Relaxed point defects in BaCaAu4O8 (I-4)

Each is one defect in a periodic cell, named by the atoms that it adds and removes. Nearby atoms may have rearranged, and its site needn't be the most stable one. Unless it was free, the lattice is the bulk crystal's, which may come from another functional.

One Ba vacancy (Au20Ba4Ca5O40, charge -2), loosely relaxed in r2SCAN:
69
Lattice="0 0 -10.197 9.3524 3.1175 -5.0985 3.1175 -9.3524 -5.0985" pbc="T T T"
O 11.386 -4.797 -18.293
Ca 9.493 -6.233 -17.98
O 10.755 -2.001 -17.398
Au 6.314 -7.772 -16.584
O 8.013 -7.03 -15.811
O 10.703 -5.409 -15.819
Ba 9.375 -3.113 -15.307
O 5.44 -8.009 -14.804
O 7.061 -4.447 -14.782
Au 4.693 -6.327 -14.047
Au 10.917 -6.3 -14.016
Au 7.768 -6.163 -14.012
Au 7.776 0.088 -14.042
O 4.205 -4.524 -13.223
O 10.425 -4.515 -13.199
O 8.264 -1.716 -13.224
Ca 6.234 -3.118 -12.752
O 4.838 -7.312 -12.305
O 7.637 -5.151 -12.279
O 4.828 -1.091 -12.279
O 7.628 1.072 -12.3
Au 3.052 -7.804 -11.488
Au 9.439 -4.662 -11.459
Au 3.19 -4.649 -11.493
Au 3.023 -1.574 -11.458
Au 9.277 -1.588 -11.489
Au 9.413 1.565 -11.486
O 4.907 -3.943 -10.722
O 11.12 -3.914 -10.704
O 1.341 -2.32 -10.699
O 7.559 -2.29 -10.716
Ba 6.237 -6.263 -10.198
Ba 6.226 0.022 -10.196
O 3.942 -7.591 -9.682
O 2.321 -4.9 -9.698
O 8.535 -4.884 -9.676
O 3.93 -1.357 -9.674
O 10.149 -1.342 -9.693
O 8.525 1.35 -9.682
Au 1.58 -3.201 -8.921
Au 7.814 -3.171 -8.919
Au 4.66 -3.066 -8.919
Au 10.891 -3.042 -8.92
O 7.355 -7.641 -8.104
O 5.171 -4.847 -8.113
O 1.085 -1.448 -8.089
O 7.302 -1.391 -8.106
O 5.115 1.399 -8.107
Ca 2.973 -0.004 -7.787
Ca 3.118 -6.378 -7.521
Ca 9.349 0.143 -7.52
O 4.561 -8.269 -7.214
O 1.714 -4.241 -7.202
O 7.961 -4.184 -7.195
O 4.507 -2.054 -7.195
O 7.906 2.031 -7.213
Au 6.18 -4.693 -6.385
Au 6.285 -1.538 -6.385
Au 6.151 1.54 -6.384
O 4.469 -5.42 -5.63
O 1.762 -0.827 -5.625
O 7.996 -0.813 -5.63
O 4.453 0.797 -5.608
Ba 3.089 -3.126 -5.11
O 5.408 -1.797 -4.586
O 7.027 1.768 -4.601
Au 4.703 -0.078 -3.816
Au 1.549 0.061 -3.819
O 2.042 -1.725 -3.005

One Ba vacancy (Au20Ba4Ca5O40, charge -1, atomic moments summing to 0.9 μB), loosely relaxed in r2SCAN:
69
Lattice="0 0 -10.197 9.3524 3.1175 -5.0985 3.1175 -9.3524 -5.0985" pbc="T T T"
O 11.386 -4.793 -18.284
Ca 9.483 -6.228 -17.966
O 10.762 -2.009 -17.407
Au 6.31 -7.771 -16.579
O 8.007 -7.036 -15.802
O 10.71 -5.405 -15.814
Ba 9.368 -3.114 -15.311
O 5.44 -8.003 -14.803
O 7.062 -4.453 -14.781
Au 4.695 -6.326 -14.046
Au 10.919 -6.292 -14.018
Au 7.768 -6.164 -14.006
Au 7.775 0.086 -14.041
O 4.201 -4.536 -13.221
O 10.423 -4.514 -13.197
O 8.265 -1.707 -13.226
Ca 6.235 -3.123 -12.753
O 4.84 -7.308 -12.303
O 7.644 -5.15 -12.277
O 4.812 -1.087 -12.282
O 7.626 1.07 -12.301
Au 3.059 -7.803 -11.485
Au 3.19 -4.65 -11.494
Au 9.437 -4.659 -11.458
Au 3.022 -1.574 -11.461
Au 9.276 -1.587 -11.493
Au 9.406 1.569 -11.486
O 4.9 -3.941 -10.722
O 11.117 -3.92 -10.702
O 1.347 -2.323 -10.703
O 7.564 -2.292 -10.719
Ba 6.238 -6.255 -10.189
Ba 6.224 0.016 -10.193
O 3.946 -7.594 -9.683
O 2.315 -4.889 -9.704
O 8.543 -4.884 -9.674
O 3.922 -1.358 -9.676
O 10.154 -1.353 -9.702
O 8.523 1.359 -9.687
Au 1.579 -3.194 -8.928
Au 7.814 -3.173 -8.92
Au 4.661 -3.063 -8.919
Au 10.893 -3.049 -8.925
O 7.35 -7.649 -8.094
O 5.168 -4.841 -8.111
O 1.089 -1.46 -8.079
O 7.304 -1.396 -8.106
O 5.12 1.403 -8.096
Ca 2.98 -0.003 -7.779
Ca 3.125 -6.375 -7.525
Ca 9.343 0.132 -7.534
O 4.567 -8.269 -7.22
O 1.708 -4.235 -7.215
O 7.959 -4.185 -7.196
O 4.512 -2.049 -7.198
O 7.894 2.024 -7.226
Au 6.179 -4.691 -6.385
Au 6.288 -1.538 -6.386
Au 6.156 1.542 -6.379
O 4.47 -5.423 -5.629
O 1.757 -0.827 -5.625
O 7.997 -0.806 -5.632
O 4.466 0.804 -5.599
Ba 3.096 -3.126 -5.116
O 5.41 -1.791 -4.587
O 7.027 1.761 -4.599
Au 4.702 -0.078 -3.815
Au 1.547 0.056 -3.82
O 2.041 -1.727 -3.007

One Ca vacancy (Au20Ba5Ca4O40, charge -2), relaxed in r2SCAN:
69
Lattice="0 0 -10.197 9.3524 3.1175 -5.0985 3.1175 -9.3524 -5.0985" pbc="T T T"
O 11.324 -4.808 -18.31
Ca 9.341 -6.174 -17.812
O 10.783 -1.971 -17.383
Au 6.351 -7.822 -16.589
O 8.014 -6.999 -15.799
O 10.655 -5.44 -15.798
Ba 9.526 -3.064 -15.146
O 5.442 -8.051 -14.797
O 7.166 -4.436 -14.672
Au 10.882 -6.352 -14.007
Au 4.766 -6.33 -14.003
Au 7.746 -6.208 -13.961
Au 7.741 0.104 -14.016
O 10.157 -4.684 -13.169
O 4.267 -4.548 -13.207
O 8.194 -1.677 -13.183
Ca 6.249 -3.175 -12.713
O 4.806 -7.385 -12.288
O 4.906 -1.144 -12.301
O 7.561 1.142 -12.3
O 7.494 -5.312 -12.185
Au 3.022 -7.881 -11.493
Au 3.213 -4.588 -11.493
Au 3.089 -1.607 -11.533
Au 9.236 -1.526 -11.487
Au 9.375 1.608 -11.534
Au 9.261 -4.743 -11.395
O 1.316 -2.186 -10.821
O 4.932 -3.908 -10.703
O 10.917 -3.926 -10.667
O 7.57 -2.345 -10.696
Ba 6.231 0 -10.199
Ba 6.061 -6.288 -10.048
O 3.931 -7.786 -9.731
O 2.309 -4.686 -9.731
O 3.882 -1.338 -9.697
O 10.147 -1.304 -9.693
O 8.581 1.333 -9.701
O 8.423 -4.915 -9.577
Au 1.492 -3.027 -9.004
Au 7.844 -3.141 -8.864
Au 4.709 -3 -8.908
Au 10.825 -3.023 -8.902
O 0.922 -1.26 -8.21
O 7.399 -7.676 -8.081
O 5.444 -4.665 -8.077
O 7.377 -1.326 -8.095
O 5.091 1.327 -8.098
Ca 3.056 -0.013 -7.685
Ca 9.411 0.012 -7.682
O 4.686 -8.554 -7.225
O 1.551 -3.92 -7.227
O 4.558 -1.955 -7.215
O 7.91 1.956 -7.216
O 8.094 -4.039 -7.088
Au 6.339 -1.504 -6.381
Au 6.128 1.506 -6.379
Au 6.326 -4.605 -6.294
O 1.796 -0.931 -5.724
O 4.667 -5.419 -5.565
O 8.04 -0.82 -5.583
O 4.426 0.823 -5.579
Ba 3.062 -9.179 -5.252
Ba 3.169 -3.29 -5.251
O 5.415 -1.808 -4.619
O 7.056 1.805 -4.617
Au 1.627 -0.092 -3.904
Au 4.733 -0.105 -3.821
O 2.195 -1.859 -3.114

One Au vacancy (Au19Ba5Ca5O40, charge -3), loosely relaxed in r2SCAN:
69
Lattice="0 0 -10.197 9.3524 3.1175 -5.0985 3.1175 -9.3524 -5.0985" pbc="T T T"
O 11.331 -4.856 -18.317
Ca 9.304 -6.199 -17.883
O 10.464 -2.131 -17.435
Au 6.272 -7.792 -16.602
O 7.999 -7.079 -15.856
O 10.673 -5.449 -15.816
Ba 9.463 -3.044 -15.292
O 5.416 -8.107 -14.81
O 7.158 -4.472 -14.843
Au 4.743 -6.317 -14.054
Au 7.793 -6.184 -14.056
Au 10.937 -6.343 -14.027
Au 7.767 0.093 -14.018
O 4.46 -4.552 -13.247
O 10.463 -4.567 -13.204
O 8.292 -1.665 -13.191
Ca 6.146 -3.14 -12.669
O 4.8 -7.365 -12.331
O 7.667 -5.172 -12.329
O 4.784 -1.005 -12.312
O 7.634 1.13 -12.307
Au 3.015 -7.823 -11.504
Au 9.441 -4.668 -11.492
Au 3.051 -1.643 -11.456
Au 9.311 -1.539 -11.454
Au 9.435 1.587 -11.497
O 11.159 -3.951 -10.73
O 5.12 -3.627 -10.702
O 1.385 -2.424 -10.673
O 7.61 -2.28 -10.728
Ba 5.998 -6.035 -10.339
Ba 0.014 -0.042 -10.209
Ba 6.233 -0.031 -10.224
O 3.926 -7.635 -9.714
O 8.502 -4.9 -9.716
O 3.924 -1.295 -9.663
O 10.162 -1.326 -9.66
O 8.538 1.311 -9.71
O 2.303 -5.025 -9.413
Au 7.814 -3.175 -8.936
Au 10.826 -3.059 -8.91
Au 4.696 -2.977 -8.906
Au 1.653 -3.258 -8.843
O 7.227 -7.544 -8.157
O 5.176 -4.786 -8.114
O 1.104 -1.383 -8.12
O 7.274 -1.399 -8.106
O 5.149 1.377 -8.131
Ca 3.088 -0.031 -7.655
Ca 3.093 -6.18 -7.645
Ca 9.418 -0.144 -7.593
O 4.491 -8.296 -7.208
O 7.976 -4.189 -7.218
O 7.945 1.991 -7.202
O 4.452 -2.03 -7.106
O 1.767 -4.105 -7.048
Au 6.211 -4.693 -6.404
Au 6.26 -1.514 -6.366
Au 6.139 1.551 -6.393
O 4.518 -5.454 -5.655
O 1.798 -0.878 -5.603
O 7.983 -0.799 -5.611
O 4.402 0.929 -5.623
Ba 3.196 -3.208 -4.931
O 5.405 -1.685 -4.563
O 7.015 1.793 -4.592
Au 1.531 0.026 -3.824
Au 4.643 0.024 -3.84
O 2.007 -1.754 -2.974

One Au vacancy (Au19Ba5Ca5O40, charge -2, atomic moments summing to 0.9 μB), loosely relaxed in r2SCAN:
69
Lattice="0 0 -10.197 9.3524 3.1175 -5.0985 3.1175 -9.3524 -5.0985" pbc="T T T"
O 11.343 -4.848 -18.315
Ca 9.317 -6.203 -17.878
O 10.5 -2.122 -17.434
Au 6.266 -7.778 -16.594
O 7.989 -7.063 -15.847
O 10.681 -5.443 -15.814
Ba 9.46 -3.053 -15.298
Ba 9.353 3.073 -15.309
O 5.39 -8.052 -14.8
O 7.133 -4.464 -14.83
Au 4.739 -6.294 -14.008
Au 10.937 -6.339 -14.026
Au 7.787 -6.175 -14.048
Au 7.765 0.089 -14.022
O 10.459 -4.562 -13.202
O 4.461 -4.518 -13.215
O 8.292 -1.671 -13.198
Ca 6.214 -3.105 -12.696
O 4.811 -7.354 -12.307
O 7.663 -5.167 -12.318
O 4.79 -1.024 -12.309
O 7.638 1.126 -12.313
Au 3.018 -7.815 -11.496
Au 9.441 -4.666 -11.489
Au 3.042 -1.637 -11.465
Au 9.3 -1.544 -11.459
Au 9.434 1.588 -11.5
O 11.156 -3.946 -10.726
O 5.144 -3.653 -10.719
O 1.378 -2.419 -10.682
O 7.596 -2.28 -10.723
Ba 6.072 -6.116 -10.287
Ba 6.238 0 -10.224
O 3.93 -7.63 -9.71
O 8.511 -4.898 -9.709
O 3.925 -1.31 -9.678
O 10.156 -1.332 -9.665
O 8.543 1.319 -9.711
O 2.314 -5.005 -9.441
Au 1.638 -3.255 -8.858
Au 7.813 -3.178 -8.933
Au 10.834 -3.056 -8.909
Au 4.665 -3.008 -8.925
O 7.242 -7.573 -8.14
O 5.166 -4.799 -8.112
O 1.105 -1.39 -8.125
O 7.271 -1.403 -8.113
O 5.139 1.384 -8.129
Ca 3.087 -0.027 -7.658
Ca 3.084 -6.195 -7.64
Ca 9.404 -0.126 -7.602
O 4.491 -8.29 -7.207
O 7.966 -4.19 -7.214
O 4.466 -2.051 -7.153
O 7.94 1.989 -7.206
O 1.751 -4.119 -7.066
Au 6.201 -4.691 -6.396
Au 6.264 -1.527 -6.377
Au 6.139 1.545 -6.395
O 4.509 -5.436 -5.62
O 1.796 -0.871 -5.606
O 7.972 -0.806 -5.617
O 4.41 0.895 -5.623
Ba 3.162 -3.182 -4.963
O 5.401 -1.708 -4.577
O 7.011 1.786 -4.594
Au 1.531 0.03 -3.823
Au 4.652 0 -3.836
O 2.007 -1.752 -2.979

One interstitial O atom (Au20Ba5Ca5O41, charge -2), loosely relaxed in r2SCAN:
71
Lattice="0 0 -10.197 9.3524 3.1175 -5.0985 3.1175 -9.3524 -5.0985" pbc="T T T"
O 11.332 -4.83 -18.316
Ca 9.351 -6.265 -17.856
O 10.716 -2.019 -17.382
Au 6.298 -7.746 -16.547
O 8.014 -7.068 -15.776
O 10.613 -5.444 -15.845
Ba 9.328 -3.131 -15.298
O 5.376 -7.99 -14.774
O 7.04 -4.475 -14.759
Au 4.641 -6.271 -14.022
Au 10.952 -6.293 -14.048
Au 7.762 -6.189 -13.996
Au 7.799 0.049 -13.999
O 4.159 -4.492 -13.198
O 10.458 -4.507 -13.216
O 8.263 -1.769 -13.192
Ca 6.239 -3.154 -12.741
O 4.742 -7.29 -12.307
O 7.626 -5.173 -12.272
O 7.537 1.018 -12.261
O 4.837 -1.292 -12.13
Au 2.983 -7.824 -11.485
Au 3.154 -4.659 -11.464
Au 9.426 -4.666 -11.488
Au 9.286 -1.59 -11.47
Au 9.311 1.537 -11.463
Au 2.994 -1.636 -11.423
O 4.878 -3.979 -10.696
O 11.126 -3.902 -10.735
O 1.245 -2.31 -10.69
O 7.583 -2.323 -10.706
Ba 6.214 -6.285 -10.198
Ba 6.185 -0.054 -10.151
O 3.866 -7.589 -9.674
O 2.28 -4.905 -9.66
O 8.544 -4.925 -9.69
O 10.183 -1.301 -9.687
O 8.453 1.304 -9.682
O 3.869 -1.403 -9.63
Au 1.532 -3.199 -8.902
Au 7.831 -3.209 -8.917
Au 4.65 -3.096 -8.893
Au 10.871 -3.026 -8.925
O 5.172 -4.873 -8.104
O 0.996 -1.421 -8.088
O 7.348 -1.414 -8.112
O 5.143 1.389 -8.098
O 7.347 -7.601 -8.016
Ca 3.007 -0.033 -7.864
Ca 3.107 -6.222 -7.646
Ca 9.348 0.004 -7.637
O 4.525 -8.218 -7.2
O 1.722 -4.198 -7.173
O 7.963 -4.232 -7.188
O 4.541 -2.065 -7.177
O 8.166 2.1 -7.248
Au 6.168 -4.707 -6.369
Au 6.338 -1.555 -6.355
Au 6.345 1.595 -6.429
O 3.514 0.583 -5.84
O 4.431 -5.378 -5.625
O 1.619 -0.886 -5.573
O 8.063 -0.802 -5.619
O 4.784 0.97 -5.289
Ba 3.121 -9.309 -5.108
Ba 3.147 -3.02 -5.091
O 5.52 -1.833 -4.515
O 7.179 1.796 -4.547
Au 1.491 0.059 -3.802
Au 4.851 -0.119 -3.581
O 2.017 -1.723 -2.99

One interstitial O atom (Au20Ba5Ca5O41, charge -1, atomic moments summing to 0.9 μB), loosely relaxed in r2SCAN:
71
Lattice="0 0 -10.197 9.3524 3.1175 -5.0985 3.1175 -9.3524 -5.0985" pbc="T T T"
O 11.34 -4.826 -18.314
Ca 9.351 -6.263 -17.843
O 10.722 -2.032 -17.383
Au 6.301 -7.753 -16.544
O 8.012 -7.069 -15.771
O 10.628 -5.44 -15.836
Ba 9.329 -3.137 -15.286
O 5.38 -7.977 -14.769
O 7.035 -4.486 -14.754
Au 4.643 -6.267 -14.018
Au 10.944 -6.297 -14.041
Au 7.774 -6.192 -13.99
Au 7.797 0.043 -14.006
O 4.149 -4.494 -13.197
O 10.453 -4.515 -13.2
O 8.259 -1.759 -13.186
Ca 6.24 -3.161 -12.743
O 4.741 -7.281 -12.307
O 7.637 -5.178 -12.266
O 7.547 1.016 -12.276
O 4.828 -1.279 -12.162
Au 2.989 -7.82 -11.485
Au 3.152 -4.66 -11.467
Au 9.423 -4.664 -11.477
Au 9.285 -1.592 -11.466
Au 9.316 1.536 -11.469
Au 2.997 -1.633 -11.435
O 4.862 -3.974 -10.694
O 11.119 -3.902 -10.722
O 1.259 -2.311 -10.695
O 7.588 -2.329 -10.696
Ba 6.203 -6.27 -10.188
Ba 6.19 -0.053 -10.163
O 3.864 -7.591 -9.678
O 2.283 -4.901 -9.667
O 8.542 -4.916 -9.682
O 10.185 -1.317 -9.685
O 8.456 1.311 -9.688
O 3.874 -1.402 -9.644
Au 1.535 -3.198 -8.908
Au 7.825 -3.211 -8.907
Au 4.65 -3.089 -8.894
Au 10.873 -3.032 -8.92
O 5.168 -4.859 -8.095
O 0.997 -1.426 -8.094
O 7.336 -1.421 -8.102
O 5.185 1.393 -8.093
O 7.353 -7.627 -8.011
Ca 3.003 -0.038 -7.867
Ca 3.107 -6.225 -7.644
Ca 9.356 -0.001 -7.646
O 4.531 -8.221 -7.201
O 1.711 -4.196 -7.181
O 7.955 -4.231 -7.181
O 4.548 -2.056 -7.181
O 8.132 2.082 -7.242
Au 6.166 -4.706 -6.363
Au 6.335 -1.554 -6.357
Au 6.342 1.582 -6.418
O 3.519 0.599 -5.847
O 4.435 -5.379 -5.618
O 1.62 -0.882 -5.577
O 8.053 -0.812 -5.62
O 4.775 1.003 -5.288
Ba 3.124 -9.31 -5.113
Ba 3.139 -3.023 -5.098
O 7.178 1.784 -4.558
O 5.516 -1.826 -4.526
Au 1.49 0.06 -3.806
Au 4.844 -0.117 -3.605
O 2.016 -1.719 -2.991

One interstitial Ba atom (Au20Ba6Ca5O40, charge +2), loosely relaxed in r2SCAN:
71
Lattice="0 0 -10.197 9.3524 3.1175 -5.0985 3.1175 -9.3524 -5.0985" pbc="T T T"
O 11.312 -4.813 -18.363
Ca 9.568 -6.202 -17.712
O 10.649 -2.01 -17.409
Au 6.414 -7.737 -16.597
O 8.064 -6.992 -15.751
O 10.736 -5.293 -15.774
Ba 9.291 -3.068 -15.361
O 5.352 -8.034 -14.99
O 7.065 -4.494 -14.798
Au 4.514 -6.408 -14.259
Au 7.817 0.184 -14.054
Au 7.795 -6.17 -13.993
Au 10.983 -6.238 -14.027
O 8.538 -1.528 -13.274
O 4.138 -4.68 -13.194
O 10.425 -4.472 -13.225
Ba 6.32 -2.88 -12.8
O 4.691 -7.614 -12.669
O 4.761 -0.907 -12.306
O 7.703 1.141 -12.302
O 7.68 -5.256 -12.191
Ca 5.607 -5.878 -11.817
Au 3.045 -7.814 -11.589
Au 3.042 -4.657 -11.477
Au 9.456 -4.589 -11.482
Au 3.001 -1.494 -11.545
Au 9.406 -1.429 -11.475
Au 9.479 1.665 -11.527
O 11.138 -3.822 -10.759
O 1.328 -2.28 -10.782
O 7.723 -2.131 -10.666
O 4.797 -4.097 -10.64
Ba 12.433 -6.217 -10.327
Ba 6.282 0.088 -10.191
O 4.232 -7.422 -9.989
O 3.953 -1.291 -9.793
O 2.206 -4.845 -9.687
O 8.629 -4.752 -9.683
O 10.211 -1.258 -9.657
O 8.616 1.437 -9.723
Ba 6.534 -6.117 -9.225
Au 1.581 -3.097 -8.961
Au 4.606 -2.975 -8.954
Au 7.864 -3.068 -8.91
Au 10.86 -2.995 -8.939
O 1.086 -1.315 -8.184
O 7.359 -1.298 -8.124
O 5.142 1.413 -8.099
O 4.937 -4.662 -7.973
O 7.75 -7.671 -7.866
Ca 3.014 -6.109 -7.663
Ca 3.128 -0.054 -7.741
Ca 9.344 0.093 -7.684
O 4.66 -8.052 -7.38
O 7.856 -4.232 -7.253
O 4.521 -1.91 -7.284
O 1.802 -4.038 -7.207
O 7.936 2.04 -7.244
Au 6.288 -1.403 -6.458
Au 6.147 1.627 -6.382
Au 6.086 -4.611 -6.341
O 4.344 -5.317 -5.673
O 1.845 -0.728 -5.716
O 7.986 -0.715 -5.647
O 4.414 1.067 -5.577
Ba 3.097 -3.015 -5.091
O 5.302 -1.631 -4.75
O 7.02 1.866 -4.587
Au 1.637 0.215 -3.962
Au 4.728 0.042 -3.862
O 1.962 -1.561 -3.056

One interstitial Ca atom (Au20Ba5Ca6O40, charge +2), loosely relaxed in r2SCAN:
71
Lattice="0 0 -10.197 9.3524 3.1175 -5.0985 3.1175 -9.3524 -5.0985" pbc="T T T"
O 11.322 -4.775 -18.232
Ca 9.345 -6.175 -17.8
O 10.732 -2.001 -17.337
Au 6.262 -7.773 -16.538
O 10.65 -5.439 -15.783
O 7.961 -7.09 -15.75
Ba 9.342 -3.098 -15.249
O 5.314 -7.959 -14.771
O 7.081 -4.48 -14.717
Au 7.812 0.094 -14.061
Au 4.656 -6.252 -13.968
Au 10.887 -6.319 -14.001
Au 7.748 -6.21 -13.96
O 10.446 -4.538 -13.17
O 8.297 -1.668 -13.191
O 4.19 -4.504 -13.131
Ca 6.306 -3.181 -12.723
O 4.868 -1.248 -12.403
O 7.688 1.22 -12.408
O 4.74 -7.149 -12.208
O 7.663 -5.207 -12.22
Au 3.128 -1.684 -11.504
Au 9.31 -1.566 -11.455
Au 2.983 -7.8 -11.426
Au 3.162 -4.663 -11.415
Au 9.447 -4.65 -11.44
Au 9.39 1.559 -11.425
O 4.907 -4.045 -10.671
O 11.129 -3.874 -10.676
O 7.615 -2.338 -10.72
O 1.464 -2.156 -10.52
Ba 6.372 0.025 -10.405
Ba 12.378 -6.221 -10.145
Ba 6.34 -6.052 -9.969
O 4.36 -1.528 -9.961
O 4.137 -7.736 -9.747
O 10.158 -1.315 -9.651
O 8.463 1.322 -9.674
O 2.284 -4.855 -9.611
O 8.634 -4.851 -9.612
Au 7.832 -3.154 -8.895
Au 4.725 -3.136 -8.9
Au 10.87 -3.002 -8.872
Au 1.681 -3.124 -8.797
Ca 3.348 -0.237 -8.657
O 7.265 -1.363 -8.168
O 5.059 1.324 -8.075
O 7.345 -7.691 -8.008
O 5.077 -4.852 -7.965
O 1.281 -1.301 -7.923
Ca 9.273 -0.059 -7.65
Ca 3.074 -6.217 -7.54
O 4.493 -1.942 -7.263
O 7.927 -4.167 -7.157
O 7.938 2 -7.205
O 4.462 -8.237 -7.118
O 1.757 -4.185 -7.11
Au 6.283 -1.488 -6.431
Au 6.175 1.537 -6.39
Au 6.172 -4.688 -6.301
Ca 2.586 0.46 -6.21
O 4.476 -5.452 -5.57
O 8.003 -0.826 -5.641
O 4.526 0.975 -5.464
O 1.624 -1.177 -5.248
Ba 3.197 -3.198 -5.026
O 5.438 -1.745 -4.643
O 7.047 1.78 -4.62
Au 4.747 -0.085 -3.786
Au 1.415 -0.063 -3.607
O 1.893 -1.819 -2.821

One interstitial Ca atom (Au20Ba5Ca6O40, charge +1, atomic moments summing to 0.9 μB), loosely relaxed in r2SCAN:
71
Lattice="0 0 -10.197 9.3524 3.1175 -5.0985 3.1175 -9.3524 -5.0985" pbc="T T T"
Ba 12.401 -6.218 -20.268
O 11.28 -4.773 -18.252
Ca 9.333 -6.165 -17.809
O 10.728 -1.996 -17.346
Au 6.277 -7.775 -16.541
O 7.995 -7.056 -15.808
O 10.606 -5.456 -15.772
Ba 9.355 -3.088 -15.263
O 5.385 -7.976 -14.746
O 7.072 -4.461 -14.741
Au 7.796 0.102 -14.075
Au 4.692 -6.266 -13.968
Au 10.875 -6.31 -13.98
Au 7.789 -6.182 -14.007
O 10.452 -4.505 -13.176
O 8.302 -1.662 -13.208
O 4.203 -4.515 -13.139
Ca 6.302 -3.17 -12.75
O 4.851 -1.236 -12.418
O 7.669 1.24 -12.434
O 7.673 -5.189 -12.26
O 4.762 -7.16 -12.204
Au 9.448 -4.636 -11.454
Au 3.131 -1.677 -11.468
Au 9.313 -1.564 -11.466
Au 2.951 -7.778 -11.413
Au 3.164 -4.657 -11.422
Au 9.368 1.541 -11.399
O 4.919 -4.021 -10.691
O 11.131 -3.882 -10.68
O 7.606 -2.333 -10.743
O 1.477 -2.139 -10.476
Ba 6.363 0.029 -10.46
Ba 6.329 -6.077 -10.041
O 4.345 -1.487 -9.911
O 4.094 -7.74 -9.679
O 10.151 -1.303 -9.659
O 8.606 -4.854 -9.637
O 2.287 -4.842 -9.61
O 8.409 1.308 -9.639
Au 7.823 -3.151 -8.918
Au 4.737 -3.136 -8.908
Au 10.858 -3.002 -8.886
Au 1.709 -3.11 -8.764
Ca 3.452 -0.182 -8.522
O 7.256 -1.36 -8.185
O 5.181 1.36 -8.155
O 7.303 -7.695 -8.063
O 5.099 -4.872 -8.005
O 1.343 -1.284 -7.862
Ca 9.257 -0.042 -7.684
Ca 3.097 -6.247 -7.572
O 7.928 -4.148 -7.175
O 4.51 -1.989 -7.245
O 7.961 2.043 -7.155
O 1.776 -4.205 -7.098
O 4.448 -8.229 -7.041
Au 6.296 -1.501 -6.436
Au 6.18 1.544 -6.408
Au 6.174 -4.693 -6.328
Ca 2.438 0.416 -6.111
O 8.012 -0.818 -5.661
O 4.492 -5.471 -5.583
O 4.488 0.903 -5.571
O 1.571 -1.253 -5.15
Ba 3.202 -3.221 -5.018
O 5.452 -1.761 -4.647
O 7.007 1.786 -4.621
Au 4.714 -0.096 -3.83
Au 1.393 -0.088 -3.518
O 1.913 -1.883 -2.779

One interstitial Au atom (Au21Ba5Ca5O40, charge +3), loosely relaxed in r2SCAN:
71
Lattice="0 0 -10.197 9.3524 3.1175 -5.0985 3.1175 -9.3524 -5.0985" pbc="T T T"
O 11.447 -4.859 -18.305
Ca 9.415 -6.196 -17.811
O 10.763 -2.042 -17.398
Au 6.349 -7.741 -16.532
O 10.679 -5.409 -15.815
O 8.042 -7.076 -15.726
Ba 9.345 -3.131 -15.284
O 5.381 -8.025 -14.821
O 7.05 -4.503 -14.759
Au 4.727 -6.354 -13.974
Au 10.92 -6.306 -14.042
Au 7.78 -6.183 -13.962
Au 7.823 0.04 -14.04
O 10.414 -4.547 -13.188
O 8.219 -1.76 -13.231
O 4.269 -4.605 -13.123
Ca 6.252 -3.165 -12.651
O 4.834 -7.357 -12.261
O 7.622 -5.166 -12.254
O 7.621 0.97 -12.291
O 4.899 -1.089 -12.225
Au 3.03 -7.79 -11.457
Au 9.404 -4.685 -11.463
Au 3.079 -1.579 -11.494
Au 9.202 -1.642 -11.494
Au 9.356 1.555 -11.527
Au 3.176 -4.692 -11.448
O 4.853 -3.926 -10.698
O 11.093 -3.945 -10.702
O 7.526 -2.386 -10.712
O 1.379 -2.306 -10.735
Ba 12.463 -6.228 -10.272
Ba 6.188 -6.206 -10.166
Ba 6.279 -0.025 -10.132
O 2.282 -4.886 -9.676
O 8.538 -4.934 -9.668
O 9.99 -1.457 -9.651
O 3.945 -1.394 -9.682
O 8.537 1.352 -9.719
O 3.832 -7.492 -9.623
Au 1.559 -3.186 -8.933
Au 7.808 -3.239 -8.914
Au 4.656 -3.098 -8.899
Au 10.836 -3.121 -8.892
O 5.153 -4.853 -8.072
O 7.379 -1.459 -8.093
O 1.056 -1.41 -8.132
Ca 3.039 0.071 -8.073
O 7.423 -7.508 -7.969
O 5.162 1.41 -8.019
Ca 3.063 -6.253 -7.691
Ca 9.37 0.001 -7.633
O 7.983 1.996 -7.259
O 4.563 -8.173 -7.157
O 1.621 -4.215 -7.204
O 7.952 -4.206 -7.178
O 4.619 -2.229 -7.114
Au 6.193 -4.726 -6.36
Au 6.381 -1.517 -6.401
Au 6.262 1.579 -6.347
O 8.071 -0.772 -5.658
O 4.538 -5.545 -5.604
O 1.51 -0.517 -5.65
Au 3.438 -0.984 -5.524
O 4.649 1.088 -5.364
Ba 2.981 -3.671 -4.964
O 5.314 -1.589 -4.684
O 7.174 1.781 -4.578
Au 1.449 0.175 -3.748
Au 4.911 0.12 -3.608
O 2.062 -1.639 -3.036
